Relaxed structures from a DFT study of these cases:
- tricarbonyl(1,3-cyclohexadiene)ruthenium adsorbed on a full inhibitor layer of 3-hexyne (bound by hexyne → C6H9* + ½ H2; 3.2 per nm²) on bare Ru(0001)
- the reaction Ru(chd)(CO)3 → Ru(chd)(CO)2* + CO* (Ru(chd)(CO)3 = tricarbonyl(1,3-cyclohexadiene)ruthenium) at a full inhibitor layer of 3-hexyne (bound by hexyne → C6H9* + ½ H2; 3.2 per nm²) on bare Ru(0001)
- the reaction Ru(chd)(CO)3 → C9H7O3Ru* + H* (by C-H scission; Ru(chd)(CO)3 = tricarbonyl(1,3-cyclohexadiene)ruthenium) at a full inhibitor layer of 3-hexyne (bound by hexyne → C6H9* + ½ H2; 3.2 per nm²) on bare Ru(0001)
- tricarbonyl(1,3-cyclohexadiene)ruthenium adsorbed on a full inhibitor layer of 3-hexyne (bound by hexyne → C6H9* + ½ H2; 3.2 per nm²), less one molecule per cell, on bare Ru(0001)
- the reaction Ru(chd)(CO)3 → Ru(chd)(CO)2* + CO* (Ru(chd)(CO)3 = tricarbonyl(1,3-cyclohexadiene)ruthenium) at a full inhibitor layer of 3-hexyne (bound by hexyne → C6H9* + ½ H2; 3.2 per nm²), less one molecule per cell, on bare Ru(0001)
- the reaction Ru(chd)(CO)3 → Ru(chd)(CO)3* (between the inhibitors; Ru(chd)(CO)3 = tricarbonyl(1,3-cyclohexadiene)ruthenium) at a full inhibitor layer of 3-hexyne (bound by hexyne → C6H9* + ½ H2; 3.2 per nm²), less one molecule per cell, on bare Ru(0001)
- the reaction Ru(chd)(CO)3 → C9H7O3Ru* + H* (by C-H scission; Ru(chd)(CO)3 = tricarbonyl(1,3-cyclohexadiene)ruthenium) at a full inhibitor layer of 3-hexyne (bound by hexyne → C6H9* + ½ H2; 3.2 per nm²), less one molecule per cell, on bare Ru(0001)

They can include metastable forms and reference structures, such as a clean host or a free molecule. Learned potentials proposed many of the starting structures, and made any amorphous part.

A slab (C39H53O3Ru101), relaxed in r2SCAN+rVV10 with the first 50 atoms held:
196
Lattice="13.485 0 0 -6.7425 11.6784 0 0 0 30" pbc="T T F"
Ru 0 1.557 6
Ru 2.697 1.557 6
Ru 5.394 1.557 6
Ru 8.091 1.557 6
Ru 10.788 1.557 6
Ru -1.349 3.893 6
Ru 1.348 3.893 6
Ru 4.045 3.893 6
Ru 6.742 3.893 6
Ru 9.439 3.893 6
Ru -2.697 6.229 6
Ru 0 6.229 6
Ru 2.697 6.229 6
Ru 5.394 6.229 6
Ru 8.091 6.229 6
Ru -4.046 8.564 6
Ru -1.349 8.564 6
Ru 1.348 8.564 6
Ru 4.045 8.564 6
Ru 6.742 8.564 6
Ru -5.394 10.9 6
Ru -2.697 10.9 6
Ru 0 10.9 6
Ru 2.697 10.9 6
Ru 5.394 10.9 6
Ru 1.348 0.779 8.126
Ru 4.045 0.779 8.126
Ru 6.742 0.779 8.126
Ru 9.439 0.779 8.126
Ru 12.136 0.779 8.126
Ru 0 3.114 8.126
Ru 2.697 3.114 8.126
Ru 5.394 3.114 8.126
Ru 8.091 3.114 8.126
Ru 10.788 3.114 8.126
Ru -1.349 5.45 8.126
Ru 1.348 5.45 8.126
Ru 4.045 5.45 8.126
Ru 6.742 5.45 8.126
Ru 9.439 5.45 8.126
Ru -2.697 7.786 8.126
Ru 0 7.786 8.126
Ru 2.697 7.786 8.126
Ru 5.394 7.786 8.126
Ru 8.091 7.786 8.126
Ru -4.046 10.121 8.126
Ru -1.349 10.121 8.126
Ru 1.348 10.121 8.126
Ru 4.045 10.121 8.126
Ru 6.742 10.121 8.126
Ru -0.011 1.552 10.239
Ru 10.792 1.558 10.23
Ru -1.355 3.887 10.239
Ru 1.337 3.902 10.202
Ru 4.043 3.878 10.219
Ru 9.436 3.907 10.237
Ru 0.001 6.24 10.246
Ru 2.702 6.208 10.231
Ru -4.046 8.559 10.211
Ru -1.34 8.573 10.23
Ru 1.355 8.571 10.237
Ru 4.037 8.56 10.236
Ru -5.387 10.882 10.249
Ru -2.698 10.898 10.246
Ru 0.013 10.911 10.244
Ru 2.699 10.915 10.249
Ru 5.394 10.894 10.246
Ru 2.699 1.569 10.252
Ru 5.41 1.577 10.26
Ru 8.095 1.562 10.254
Ru 6.735 3.877 10.254
Ru -2.694 6.244 10.262
Ru 5.387 6.209 10.269
Ru 8.095 6.235 10.265
Ru 6.739 8.571 10.252
Ru 1.361 0.757 12.271
Ru 4.007 0.752 12.282
Ru 2.697 3.066 12.313
Ru 10.744 3.202 12.346
Ru 1.321 5.442 12.266
Ru -1.311 5.468 12.288
Ru 6.747 5.482 12.303
Ru 2.652 7.722 12.341
Ru -2.632 7.762 12.341
Ru -0.007 7.78 12.342
Ru 5.433 7.774 12.288
Ru -1.342 10.126 12.266
Ru 6.725 10.149 12.287
Ru 6.787 0.734 12.396
Ru 12.163 0.721 12.374
Ru 9.472 0.814 12.351
Ru 0.025 3.138 12.379
Ru 8.086 3.143 12.352
Ru 4.025 5.502 12.377
Ru 9.478 5.511 12.357
Ru 8 7.751 12.384
Ru -4.028 10.144 12.355
Ru 1.316 10.146 12.354
Ru 4.064 10.099 12.4
Ru 5.418 3.099 12.703
C 10.904 1.686 13.84
C -1.326 2.323 13.787
C -4.132 8.515 13.785
C 2.667 9.151 13.816
C -3.94 7.118 13.923
C 1.337 8.664 13.902
C 4.143 4.133 13.989
C 6.514 2.043 14.094
C 3.623 2.853 14.079
C 7.128 3.286 14.148
C -0.319 3 14.537
C 3.755 9.72 14.546
C -4.094 9.78 14.483
H 5.342 0.355 14.584
C 6.348 0.767 14.636
C 4.106 5.421 14.571
H 7.26 10.08 14.612
H 5.062 7.993 14.714
H -1.308 4.905 14.771
H 5.05 5.88 14.844
H -1.375 8.132 14.869
H 9.483 0.632 15.023
H 0.425 2.354 15
H 7.389 5.225 15.006
H 2.009 5.414 15.004
H -3.163 9.984 15.015
H 3.462 0.984 15.116
H -0.906 9.813 15.066
H 3.511 10.635 15.075
C 10.265 1.377 15.168
H 9.54 5.408 15.214
C -5.314 10.325 15.177
C 3.357 2.056 15.325
C 7.088 4.223 15.33
C 9.738 6.48 15.283
C 0.73 8.401 15.277
C 4.722 8.852 15.309
H -5.272 11.415 15.266
C -0.688 4.211 15.354
C 2.939 5.795 15.438
C -0.729 8.802 15.442
H 2.289 2.193 15.535
H 9.743 2.279 15.492
H -2.683 6.562 15.53
H 2.855 6.875 15.521
H 0.815 7.333 15.489
H 1.017 11.034 15.494
H 5.609 9.418 15.595
H 6.049 4.307 15.654
H 0.197 4.75 15.694
H 11.917 0.144 15.837
C 7.164 0.224 15.784
H 1.347 8.918 16.025
H 7.858 7.177 16.116
C 11.251 0.914 16.238
H 7.843 0.976 16.178
H -1.267 3.932 16.246
H 4.268 8.453 16.228
H -5.443 9.915 16.188
H 5.222 2.261 16.424
H 8.972 3.799 16.37
C 8.915 7.12 16.395
H 3.033 5.385 16.453
H -1.024 8.771 16.494
H 11.876 1.738 16.582
C 4.156 2.439 16.566
C 7.899 3.812 16.558
H -4.219 8.134 16.591
H -0.244 11.587 16.592
H 4.017 3.492 16.815
H 7.601 2.825 16.914
H 10.714 0.506 17.1
H 9.002 6.545 17.32
H 3.829 1.846 17.423
H 7.712 4.522 17.366
O 0.812 2.157 17.714
O -2.87 10.576 17.721
H 5.565 10.518 17.78
H 7.299 8.672 17.945
C 0.996 1.153 18.238
C -3.851 10.811 18.27
C 6.055 10.29 18.718
C 7.021 9.262 18.81
Ru -5.484 11.197 19.191
H 12.028 0.291 19.811
C 5.9 11.079 19.906
H 8.55 8.501 20.108
C 7.695 9.169 20.07
C 1.976 0.25 20.796
C 5.836 10.386 21.25
C 6.897 9.279 21.352
H 4.832 9.968 21.388
H 6.424 8.311 21.559
O 2.356 0.64 21.805
H 5.972 11.124 22.043
H 7.576 9.471 22.184

A slab (C39H53O3Ru101), relaxed in r2SCAN+rVV10 with the first 50 atoms held:
196
Lattice="13.485 0 0 -6.7425 11.6784 0 0 0 30" pbc="T T F"
Ru 0 1.557 6
Ru 2.697 1.557 6
Ru 5.394 1.557 6
Ru 8.091 1.557 6
Ru 10.788 1.557 6
Ru -1.349 3.893 6
Ru 1.348 3.893 6
Ru 4.045 3.893 6
Ru 6.742 3.893 6
Ru 9.439 3.893 6
Ru -2.697 6.229 6
Ru 0 6.229 6
Ru 2.697 6.229 6
Ru 5.394 6.229 6
Ru 8.091 6.229 6
Ru -4.046 8.564 6
Ru -1.349 8.564 6
Ru 1.348 8.564 6
Ru 4.045 8.564 6
Ru 6.742 8.564 6
Ru -5.394 10.9 6
Ru -2.697 10.9 6
Ru 0 10.9 6
Ru 2.697 10.9 6
Ru 5.394 10.9 6
Ru 1.348 0.779 8.126
Ru 4.045 0.779 8.126
Ru 6.742 0.779 8.126
Ru 9.439 0.779 8.126
Ru 12.136 0.779 8.126
Ru 0 3.114 8.126
Ru 2.697 3.114 8.126
Ru 5.394 3.114 8.126
Ru 8.091 3.114 8.126
Ru 10.788 3.114 8.126
Ru -1.349 5.45 8.126
Ru 1.348 5.45 8.126
Ru 4.045 5.45 8.126
Ru 6.742 5.45 8.126
Ru 9.439 5.45 8.126
Ru -2.697 7.786 8.126
Ru 0 7.786 8.126
Ru 2.697 7.786 8.126
Ru 5.394 7.786 8.126
Ru 8.091 7.786 8.126
Ru -4.046 10.121 8.126
Ru -1.349 10.121 8.126
Ru 1.348 10.121 8.126
Ru 4.045 10.121 8.126
Ru 6.742 10.121 8.126
Ru -0.01 1.552 10.239
Ru 10.792 1.558 10.231
Ru -1.355 3.887 10.239
Ru 1.337 3.902 10.202
Ru 4.043 3.878 10.219
Ru 9.436 3.907 10.236
Ru 0 6.24 10.247
Ru 2.701 6.209 10.231
Ru -4.046 8.559 10.211
Ru -1.34 8.573 10.231
Ru 1.355 8.571 10.237
Ru 4.037 8.56 10.236
Ru -5.387 10.882 10.249
Ru -2.698 10.898 10.246
Ru 0.013 10.911 10.244
Ru 2.699 10.915 10.25
Ru 5.393 10.894 10.246
Ru 2.699 1.569 10.252
Ru 5.41 1.576 10.26
Ru 8.095 1.562 10.254
Ru 6.735 3.877 10.254
Ru -2.694 6.244 10.263
Ru 5.387 6.209 10.269
Ru 8.096 6.235 10.265
Ru 6.739 8.571 10.252
Ru 1.362 0.758 12.271
Ru 4.008 0.752 12.282
Ru 2.697 3.066 12.314
Ru 10.744 3.202 12.346
Ru 1.321 5.442 12.266
Ru -1.312 5.469 12.288
Ru 6.747 5.482 12.303
Ru 2.652 7.723 12.341
Ru -2.631 7.762 12.341
Ru -0.007 7.78 12.342
Ru 5.433 7.774 12.287
Ru -1.342 10.127 12.266
Ru 6.725 10.149 12.287
Ru 6.786 0.735 12.396
Ru 12.162 0.722 12.374
Ru 9.472 0.815 12.352
Ru 0.025 3.139 12.378
Ru 8.086 3.143 12.352
Ru 4.026 5.503 12.376
Ru 9.478 5.511 12.357
Ru 7.999 7.751 12.384
Ru -4.028 10.144 12.353
Ru 1.316 10.145 12.353
Ru 4.063 10.1 12.401
Ru 5.416 3.099 12.704
C 10.904 1.686 13.842
C -1.324 2.322 13.786
C -4.133 8.515 13.784
C 2.667 9.15 13.817
C -3.939 7.118 13.923
C 1.336 8.664 13.902
C 4.146 4.142 13.99
C 6.513 2.045 14.095
C 3.623 2.864 14.082
C 7.128 3.288 14.147
C -0.317 3 14.535
C 3.751 9.725 14.548
C -4.097 9.78 14.481
H 5.339 0.359 14.587
C 6.346 0.769 14.636
C 4.111 5.43 14.57
H 7.256 10.074 14.609
H 5.077 8.013 14.726
H -1.313 4.899 14.771
H 5.056 5.891 14.84
H -1.375 8.132 14.868
H 9.483 0.64 15.032
H 0.428 2.354 14.996
H 7.395 5.228 15.003
H 2.016 5.419 15.01
H -3.167 9.985 15.012
H 3.453 1.001 15.132
H -0.909 9.813 15.069
H 3.499 10.639 15.075
C 10.272 1.38 15.174
H 9.54 5.411 15.218
C -5.319 10.324 15.173
C 3.356 2.075 15.333
C 7.09 4.226 15.328
C 9.741 6.482 15.284
C 0.729 8.403 15.277
C 4.721 8.866 15.319
H -5.279 11.414 15.261
C -0.686 4.211 15.352
C 2.946 5.806 15.439
C -0.73 8.801 15.442
H 2.29 2.222 15.545
H 9.757 2.285 15.501
H -2.678 6.56 15.526
H 2.858 6.887 15.514
H 0.816 7.335 15.491
H 1.015 11.036 15.494
H 5.597 9.443 15.615
H 6.052 4.314 15.652
H 0.199 4.755 15.684
H 11.919 0.136 15.834
C 7.163 0.226 15.784
H 1.346 8.921 16.024
H 7.867 7.186 16.125
C 11.26 0.91 16.238
H 7.841 0.978 16.178
H -1.257 3.931 16.25
H 4.262 8.461 16.233
H -5.447 9.915 16.185
H 5.224 2.258 16.431
H 8.973 3.797 16.369
C 8.925 7.126 16.399
H 3.045 5.405 16.456
H -1.025 8.768 16.495
H 11.891 1.73 16.58
C 4.163 2.462 16.569
C 7.899 3.815 16.556
H -4.205 8.14 16.591
H -0.246 11.59 16.593
H 4.046 3.522 16.798
H 7.598 2.83 16.915
H 10.725 0.505 17.102
H 9.015 6.553 17.324
H 3.822 1.894 17.437
H 7.715 4.528 17.363
O -2.834 10.653 17.619
O 0.803 2.212 17.717
H 5.595 10.555 17.872
H 7.349 8.723 17.971
C 1.02 1.21 18.232
C -3.799 10.88 18.197
C 7.105 9.315 18.845
C 6.128 10.335 18.79
Ru -5.4 11.259 19.178
H 12.136 0.335 19.908
C 6.018 11.129 19.98
H -4.79 8.572 20.078
C 7.834 9.234 20.074
C 2.123 0.328 20.746
C 6.021 10.443 21.33
C 7.09 9.341 21.389
H 5.026 10.023 21.519
H 6.631 8.372 21.617
O 2.545 0.73 21.733
H 6.191 11.187 22.111
H 7.803 9.538 22.191

A slab (C30H45Ru100), relaxed in r2SCAN+rVV10 with the first 50 atoms held:
175
Lattice="13.485 0 0 -6.7425 11.6784 0 0 0 25" pbc="T T F"
Ru 0 1.557 6
Ru 2.697 1.557 6
Ru 5.394 1.557 6
Ru 8.091 1.557 6
Ru 10.788 1.557 6
Ru -1.349 3.893 6
Ru 1.348 3.893 6
Ru 4.045 3.893 6
Ru 6.742 3.893 6
Ru 9.439 3.893 6
Ru -2.697 6.229 6
Ru 0 6.229 6
Ru 2.697 6.229 6
Ru 5.394 6.229 6
Ru 8.091 6.229 6
Ru -4.046 8.564 6
Ru -1.349 8.564 6
Ru 1.348 8.564 6
Ru 4.045 8.564 6
Ru 6.742 8.564 6
Ru -5.394 10.9 6
Ru -2.697 10.9 6
Ru 0 10.9 6
Ru 2.697 10.9 6
Ru 5.394 10.9 6
Ru 1.348 0.779 8.126
Ru 4.045 0.779 8.126
Ru 6.742 0.779 8.126
Ru 9.439 0.779 8.126
Ru 12.136 0.779 8.126
Ru 0 3.114 8.126
Ru 2.697 3.114 8.126
Ru 5.394 3.114 8.126
Ru 8.091 3.114 8.126
Ru 10.788 3.114 8.126
Ru -1.349 5.45 8.126
Ru 1.348 5.45 8.126
Ru 4.045 5.45 8.126
Ru 6.742 5.45 8.126
Ru 9.439 5.45 8.126
Ru -2.697 7.786 8.126
Ru 0 7.786 8.126
Ru 2.697 7.786 8.126
Ru 5.394 7.786 8.126
Ru 8.091 7.786 8.126
Ru -4.046 10.121 8.126
Ru -1.349 10.121 8.126
Ru 1.348 10.121 8.126
Ru 4.045 10.121 8.126
Ru 6.742 10.121 8.126
Ru -0.013 1.549 10.244
Ru 2.697 1.566 10.249
Ru 8.091 1.552 10.235
Ru 10.789 1.561 10.232
Ru -1.353 3.888 10.233
Ru 1.333 3.902 10.199
Ru 4.046 3.882 10.223
Ru 6.727 3.881 10.247
Ru 9.439 3.911 10.228
Ru 2.706 6.209 10.243
Ru -4.046 8.557 10.214
Ru -1.338 8.571 10.239
Ru 1.363 8.568 10.24
Ru 4.042 8.56 10.234
Ru -5.392 10.882 10.25
Ru -2.701 10.891 10.25
Ru 0.016 10.902 10.24
Ru 2.697 10.916 10.241
Ru 5.397 10.899 10.246
Ru 5.406 1.57 10.253
Ru -2.694 6.24 10.263
Ru 0.003 6.241 10.251
Ru 5.382 6.207 10.278
Ru 8.1 6.239 10.271
Ru 6.743 8.574 10.253
Ru 1.355 0.749 12.274
Ru 4.008 0.751 12.278
Ru 9.469 0.812 12.338
Ru 2.69 3.077 12.299
Ru 8.079 3.12 12.294
Ru 10.74 3.186 12.345
Ru 1.329 5.436 12.266
Ru -1.309 5.459 12.286
Ru 6.753 5.482 12.3
Ru 0.004 7.783 12.342
Ru 5.44 7.775 12.29
Ru -1.337 10.126 12.268
Ru 6.734 10.156 12.29
Ru 6.761 0.724 12.387
Ru 12.118 0.747 12.398
Ru 0.023 3.121 12.365
Ru 4.039 5.485 12.407
Ru 9.475 5.525 12.367
Ru 2.663 7.725 12.356
Ru -2.59 7.754 12.36
Ru 8.023 7.755 12.382
Ru -4.033 10.148 12.363
Ru 1.334 10.13 12.359
Ru 4.08 10.097 12.386
Ru 5.431 3.106 12.696
C 12.109 2.34 13.83
C -4.01 8.511 13.758
C 10.831 1.759 13.919
C -3.954 7.098 13.928
C 1.435 8.682 13.932
C 2.739 9.178 13.856
C 4.228 4.088 14.044
C 6.513 2.013 14.081
C 3.575 2.866 14.068
C 7.166 3.227 14.099
C -0.308 3.02 14.502
C 3.887 9.708 14.52
C -3.937 9.756 14.487
H 5.234 0.416 14.606
C 6.274 0.733 14.59
C 4.262 5.358 14.635
H 5.151 7.94 14.611
H -1.37 4.877 14.772
H 5.234 5.806 14.816
H 3.365 0.91 14.895
H 7.364 5.184 14.905
H -2.951 9.976 14.906
H 7.454 10.039 14.854
H 0.402 2.357 14.992
H 3.726 10.642 15.049
H 9.049 1.784 15.071
H 0.357 4.979 15.109
C 10.107 1.577 15.239
C 3.223 1.953 15.209
C 7.497 4.145 15.235
C -0.519 4.336 15.21
H 0.466 7.29 15.232
C 0.705 8.359 15.229
C 4.851 8.799 15.233
H -0.265 8.864 15.185
H 1.324 11.398 15.249
H 2.135 2.035 15.309
H 9.871 5.467 15.268
C 9.69 6.541 15.332
H 8.578 4.047 15.366
H 2.824 6.765 15.377
C -5.079 10.18 15.374
H 10.154 0.528 15.538
H 2.32 5.081 15.491
H -1.732 7.118 15.548
H 5.756 9.335 15.51
C 7.117 0.072 15.649
C 3.171 5.757 15.587
H -5.01 11.236 15.643
H 8.74 6.668 15.867
C -2.658 7.177 16.121
H 4.411 8.382 16.149
H -0.153 10.887 16.053
H 10.582 3.488 16.159
H -0.721 4.208 16.281
H -2.852 8.228 16.34
H -5.11 9.594 16.305
C 10.614 2.424 16.399
H 7.332 0.751 16.482
H 4.935 1.993 16.539
H 5.747 4.113 16.518
C 1.418 8.718 16.534
H 1.793 9.739 16.528
C 3.865 2.188 16.566
C 6.818 3.928 16.576
H 3.519 5.727 16.627
H 11.642 2.169 16.659
H 2.259 8.058 16.735
H 6.97 2.909 16.937
H 3.712 3.214 16.904
H -2.514 6.651 17.068
H 3.417 1.52 17.306
H 9.987 2.255 17.279
H 7.243 4.61 17.318
H 0.716 8.62 17.367

A slab (C39H53O3Ru101), relaxed in r2SCAN+rVV10 with the first 50 atoms held:
196
Lattice="13.485 0 0 -6.7425 11.6784 0 0 0 30" pbc="T T F"
Ru 0 1.557 6
Ru 2.697 1.557 6
Ru 5.394 1.557 6
Ru 8.091 1.557 6
Ru 10.788 1.557 6
Ru -1.349 3.893 6
Ru 1.348 3.893 6
Ru 4.045 3.893 6
Ru 6.742 3.893 6
Ru 9.439 3.893 6
Ru -2.697 6.229 6
Ru 0 6.229 6
Ru 2.697 6.229 6
Ru 5.394 6.229 6
Ru 8.091 6.229 6
Ru -4.046 8.564 6
Ru -1.349 8.564 6
Ru 1.348 8.564 6
Ru 4.045 8.564 6
Ru 6.742 8.564 6
Ru -5.394 10.9 6
Ru -2.697 10.9 6
Ru 0 10.9 6
Ru 2.697 10.9 6
Ru 5.394 10.9 6
Ru 1.348 0.779 8.126
Ru 4.045 0.779 8.126
Ru 6.742 0.779 8.126
Ru 9.439 0.779 8.126
Ru 12.136 0.779 8.126
Ru 0 3.114 8.126
Ru 2.697 3.114 8.126
Ru 5.394 3.114 8.126
Ru 8.091 3.114 8.126
Ru 10.788 3.114 8.126
Ru -1.349 5.45 8.126
Ru 1.348 5.45 8.126
Ru 4.045 5.45 8.126
Ru 6.742 5.45 8.126
Ru 9.439 5.45 8.126
Ru -2.697 7.786 8.126
Ru 0 7.786 8.126
Ru 2.697 7.786 8.126
Ru 5.394 7.786 8.126
Ru 8.091 7.786 8.126
Ru -4.046 10.121 8.126
Ru -1.349 10.121 8.126
Ru 1.348 10.121 8.126
Ru 4.045 10.121 8.126
Ru 6.742 10.121 8.126
Ru -0.003 1.549 10.235
Ru 10.783 1.563 10.211
Ru -1.354 3.887 10.232
Ru 1.335 3.9 10.197
Ru 4.044 3.88 10.21
Ru 9.427 3.913 10.226
Ru -0.003 6.24 10.25
Ru 2.708 6.208 10.224
Ru -4.049 8.562 10.217
Ru -1.335 8.572 10.242
Ru 1.353 8.572 10.23
Ru 4.045 8.562 10.234
Ru 6.746 8.568 10.214
Ru -5.393 10.882 10.24
Ru 2.703 1.567 10.251
Ru 5.415 1.579 10.265
Ru 8.098 1.567 10.262
Ru 6.741 3.878 10.256
Ru -2.695 6.231 10.255
Ru 5.392 6.207 10.265
Ru 8.103 6.242 10.277
Ru -2.7 10.894 10.258
Ru 0.013 10.913 10.251
Ru 2.702 10.922 10.253
Ru 5.404 10.9 10.259
Ru 1.398 0.756 12.287
Ru 4.015 0.761 12.287
Ru 2.684 3.071 12.301
Ru 10.745 3.165 12.325
Ru 1.327 5.436 12.254
Ru -1.312 5.463 12.288
Ru 6.749 5.482 12.305
Ru 2.658 7.722 12.313
Ru 0.012 7.784 12.347
Ru 5.449 7.78 12.284
Ru -1.331 10.139 12.268
Ru 6.81 0.734 12.405
Ru 9.473 0.809 12.359
Ru 0.025 3.139 12.377
Ru 8.097 3.166 12.38
Ru 4.023 5.497 12.356
Ru 9.451 5.513 12.36
Ru -2.563 7.743 12.351
Ru 8.06 7.761 12.364
Ru -4.027 10.144 12.381
Ru 1.331 10.15 12.356
Ru 4.054 10.07 12.384
Ru 6.753 10.136 12.37
Ru 12.185 0.732 12.459
Ru 5.415 3.082 12.669
C 10.895 1.656 13.838
C -1.417 2.458 13.784
C -3.817 8.487 13.787
C 2.684 9.159 13.806
C 4.02 4.057 13.913
C -4.056 7.103 13.918
C 1.372 8.645 13.904
C 6.295 11.294 13.938
C 3.664 2.723 14.028
C 6.534 2.091 14.087
C 7.082 3.364 14.16
H 4.874 7.706 14.402
C -0.381 3.092 14.535
C 3.926 5.346 14.512
C 3.838 9.599 14.507
C -3.717 9.717 14.51
H 5.415 0.379 14.595
C 6.402 0.829 14.665
H -1.496 4.917 14.72
H 1.803 5.577 14.694
H -2.7 10.025 14.741
H 4.839 5.775 14.903
H -1.313 8.398 14.919
H 9.481 0.596 15.037
H 7.001 5.352 14.96
H 3.514 0.87 15.096
H 0.296 2.418 15.059
H 9.371 5.333 15.114
C 4.793 8.586 15.067
H -0.637 10.012 15.072
H 3.754 10.507 15.093
O 6.31 11.408 15.141
C 10.337 1.26 15.171
C -0.691 4.383 15.246
H 5.783 9.009 15.212
C 3.363 1.94 15.275
C 6.812 4.326 15.304
H 0.168 5.046 15.306
C 2.706 5.694 15.307
C 9.361 6.416 15.265
C 0.798 8.425 15.298
H 2.277 2.039 15.401
H 7.842 9.547 15.42
H 9.165 3.011 15.455
H 5.741 4.263 15.469
H 0.753 7.354 15.503
C -0.593 9 15.472
H 2.75 6.729 15.636
C -4.678 10.007 15.62
H 11.113 0.69 15.688
H 8.381 6.659 15.694
H 1.085 11.187 15.662
H -4.846 11.075 15.756
C 7.203 0.38 15.861
H -2.048 6.609 15.875
C 9.933 2.461 15.992
H 4.451 8.19 16.034
H 1.49 8.863 16.029
H 10.771 3.136 16.15
H 7.845 1.178 16.221
H 2.587 5.056 16.193
H -1.036 4.217 16.276
C -3.045 6.801 16.268
H 5.153 2.23 16.467
H -3.104 7.856 16.529
H -0.884 9.025 16.525
C 4.076 2.373 16.55
H -4.298 9.609 16.57
H 6.525 0.104 16.675
C 7.408 4.149 16.704
H 3.892 3.424 16.775
H 8.464 4.39 16.778
H 9.551 2.161 16.97
H 1.316 1.413 17.106
H -1.019 2.225 17.133
H 7.265 3.133 17.074
H -3.17 6.217 17.183
H 3.724 1.781 17.399
H 6.87 4.825 17.373
Ru 6.091 11.025 17.57
C 6.509 9.202 17.67
C 4.234 10.811 17.687
O 6.771 8.088 17.826
C 0.637 1.117 17.898
C -0.711 1.565 17.935
O 3.106 10.734 17.935
C 0.99 0.084 18.79
H -4.768 11.31 18.793
H 11.014 1.818 19.128
C 12.095 1.774 19.275
C 6.612 11.3 19.593
H -1.094 2.748 19.684
H 6.787 10.406 20.186
C 12.462 0.649 20.258
H 11.562 0.149 20.623
H -0.513 1.052 21.142
